Relaxed structures: Im-3m W(110) on P-6m2 WC(10-10)

12 cells of W(110) on 10 of WC(10-10), with [1-11] along [1-21-3]; the film is strained by −1.1% and −1.7% in the plane and +1.2% along its normal. The learned potential PET-MAD placed the film on the substrate, for up to three pairs of terminations. DFT then relaxed up to 6 Å on each side of the interface, with the rest of the substrate held and the rest of the film rigid, and the same atoms of each slab alone.

The interface (C50W122), relaxed in r2SCAN+rVV10:
172
Lattice="-5.6658 5.8098 0 -8.4986 -5.8098 0 0 0 38.4" pbc="T T F"
W -8.501 -2.905 7.285
W -5.668 -2.905 7.285
W -11.334 0 7.285
W -8.501 0 7.285
W -5.668 0 7.285
W -2.835 0 7.285
W -0.002 0 7.285
W -8.501 2.905 7.285
W -5.668 2.905 7.285
W -2.835 2.905 7.285
C -7.086 -4.358 8.011
C -9.918 -1.453 8.011
C -7.086 -1.453 8.011
C -4.253 -1.453 8.011
C -9.918 1.452 8.011
C -7.086 1.452 8.011
C -4.253 1.452 8.011
C -1.42 1.452 8.011
C -7.086 4.357 8.011
C -4.253 4.357 8.011
W -8.5 -4.357 9.716
W -11.333 -1.452 9.716
W -8.5 -1.452 9.716
W -5.667 -1.452 9.716
W -2.834 -1.452 9.716
W -11.333 1.452 9.716
W -8.5 1.452 9.716
W -5.667 1.452 9.716
W -2.834 1.452 9.716
W -5.667 4.357 9.716
C -9.92 -2.905 10.572
C -7.087 -2.905 10.572
C -4.254 -2.905 10.572
C -12.753 0 10.572
C -9.92 0 10.572
C -7.087 0 10.572
C -4.254 0 10.572
C -1.421 0 10.572
C -7.087 2.905 10.572
C -4.254 2.905 10.572
W -8.499 -2.905 12.246
W -5.666 -2.905 12.246
W -11.331 0 12.246
W -8.499 0 12.246
W -5.666 0 12.246
W -2.833 0 12.246
W 0 0 12.246
W -8.499 2.905 12.246
W -5.666 2.905 12.246
W -2.833 2.905 12.246
C -7.082 -4.357 13.084
C -9.915 -1.452 13.084
C -7.082 -1.453 13.084
C -4.249 -1.452 13.084
C -9.915 1.452 13.084
C -7.082 1.452 13.084
C -4.249 1.452 13.084
C -1.416 1.452 13.084
C -7.082 4.357 13.084
C -4.249 4.357 13.084
W -2.833 -1.452 14.736
W -5.666 1.452 14.737
W -8.495 -4.352 14.779
W -8.5 -1.456 14.776
W -5.668 -1.46 14.753
W -11.33 -1.449 14.776
W -11.335 1.447 14.779
W -8.505 1.446 14.753
W -2.826 1.459 14.753
W -5.663 4.365 14.753
C -4.237 0.007 15.547
C -7.094 2.898 15.547
C -9.913 -2.903 15.625
C -7.087 -2.905 15.633
C -12.743 0 15.633
C -9.917 -0.002 15.625
C -7.081 0.003 15.576
C -1.407 0.017 15.585
C -9.924 2.888 15.585
C -4.25 2.902 15.576
W -5.66 0.004 17.211
W -2.841 -0.009 17.237
W -8.489 2.914 17.237
W -5.671 2.901 17.211
W -8.502 -2.899 17.327
W -5.663 -2.901 17.304
W -11.327 -0.006 17.327
W -8.49 0.013 17.273
W -2.841 2.892 17.273
W -5.667 5.805 17.305
C -4.258 -1.455 17.845
C -7.073 4.36 17.845
C -9.914 -1.453 18.115
C -7.051 -1.379 18.057
C -4.276 1.431 18.089
C -7.055 1.473 18.089
C -4.28 4.284 18.056
C -9.858 1.451 18.217
C -1.472 1.454 18.218
C -7.082 -4.357 18.29
W -4.34 -1.656 19.828
W -6.989 4.559 19.828
W -8.613 -4.598 19.945
W -10.354 -2.67 19.898
W -7.358 -2.22 19.947
W -12.47 -0.687 19.947
W -9.475 -0.236 19.898
W -6.423 0.172 19.852
W -3.161 0.79 19.881
W -11.216 1.692 19.945
W -8.169 2.114 19.882
W -4.907 2.731 19.852
W -4.724 0.486 22.115
W -6.606 2.417 22.115
W -7.081 -4.358 22.232
W -8.974 -2.418 22.188
W -5.894 -1.94 22.178
W -2.832 -1.453 22.159
W -10.854 -0.489 22.188
W -7.789 -0.012 22.155
W -1.655 0.959 22.194
W -9.675 1.945 22.194
W -3.54 2.915 22.155
W -5.435 4.843 22.178
W -8.62 -4.601 24.437
W -10.512 -2.664 24.431
W -7.434 -2.173 24.433
W -4.363 -1.689 24.424
W -12.394 -0.733 24.433
W -9.317 -0.243 24.431
W -6.249 0.244 24.413
W -3.192 0.725 24.421
W -11.208 1.694 24.437
W -8.138 2.178 24.421
W -5.081 2.659 24.413
W -6.966 4.592 24.424
W -7.081 -4.358 26.684
W -8.97 -2.421 26.684
W -5.901 -1.937 26.684
W -2.832 -1.453 26.684
W -10.858 -0.485 26.684
W -7.789 -0.001 26.684
W -4.72 0.483 26.684
W -1.651 0.968 26.684
W -9.678 1.936 26.684
W -6.609 2.42 26.684
W -3.54 2.904 26.684
W -5.428 4.841 26.684
W -8.612 -4.602 28.934
W -10.5 -2.665 28.934
W -7.431 -2.181 28.934
W -4.362 -1.697 28.934
W -12.389 -0.728 28.934
W -9.32 -0.244 28.934
W -6.251 0.24 28.934
W -3.182 0.724 28.934
W -11.209 1.692 28.934
W -8.14 2.176 28.934
W -5.071 2.661 28.934
W -6.959 4.597 28.934
W -7.071 -4.361 31.115
W -8.959 -2.424 31.115
W -5.89 -1.94 31.115
W -2.821 -1.456 31.115
W -10.848 -0.487 31.115
W -7.779 -0.003 31.115
W -4.71 0.481 31.115
W -1.641 0.965 31.115
W -9.668 1.933 31.115
W -6.599 2.418 31.115
W -3.53 2.902 31.115
W -5.418 4.838 31.115

The strained slab of Im-3m W(110) alone (W72), relaxed in r2SCAN+rVV10:
72
Lattice="-5.6658 5.8098 0 -8.4986 -5.8098 0 0 0 25.6" pbc="T T F"
W -8.612 -4.6 7.221
W -10.501 -2.664 7.221
W -7.432 -2.179 7.221
W -4.363 -1.695 7.221
W -12.39 -0.727 7.221
W -9.321 -0.243 7.221
W -6.252 0.242 7.221
W -3.183 0.726 7.221
W -11.209 1.694 7.221
W -8.14 2.178 7.221
W -5.071 2.662 7.221
W -6.96 4.599 7.221
W -7.079 -4.359 9.408
W -8.968 -2.422 9.408
W -5.899 -1.938 9.408
W -2.83 -1.454 9.408
W -10.857 -0.485 9.408
W -7.787 -0.001 9.408
W -4.719 0.483 9.408
W -1.65 0.967 9.408
W -9.676 1.935 9.408
W -6.607 2.419 9.408
W -3.538 2.904 9.408
W -5.427 4.84 9.408
W -8.614 -4.6 11.684
W -10.503 -2.664 11.684
W -7.434 -2.179 11.684
W -4.365 -1.695 11.684
W -12.392 -0.727 11.684
W -9.323 -0.243 11.684
W -6.254 0.241 11.684
W -3.185 0.725 11.684
W -11.211 1.694 11.684
W -8.142 2.178 11.684
W -5.073 2.662 11.684
W -6.962 4.599 11.684
W -7.081 -4.358 13.932
W -8.969 -2.421 13.932
W -5.9 -1.937 13.932
W -2.831 -1.453 13.932
W -10.858 -0.485 13.932
W -7.789 0 13.932
W -4.72 0.484 13.932
W -1.651 0.968 13.932
W -9.677 1.936 13.932
W -6.608 2.42 13.932
W -3.539 2.905 13.932
W -5.428 4.841 13.932
W -8.611 -4.601 16.183
W -10.5 -2.665 16.183
W -7.431 -2.181 16.183
W -4.362 -1.696 16.183
W -12.389 -0.728 16.183
W -9.32 -0.244 16.183
W -6.251 0.24 16.183
W -3.182 0.724 16.183
W -11.208 1.693 16.183
W -8.139 2.177 16.183
W -5.07 2.661 16.183
W -6.959 4.598 16.183
W -7.07 -4.36 18.364
W -8.959 -2.424 18.364
W -5.89 -1.939 18.364
W -2.821 -1.455 18.364
W -10.848 -0.487 18.364
W -7.779 -0.003 18.364
W -4.71 0.481 18.364
W -1.641 0.965 18.364
W -9.667 1.934 18.364
W -6.598 2.418 18.364
W -3.529 2.902 18.364
W -5.418 4.839 18.364
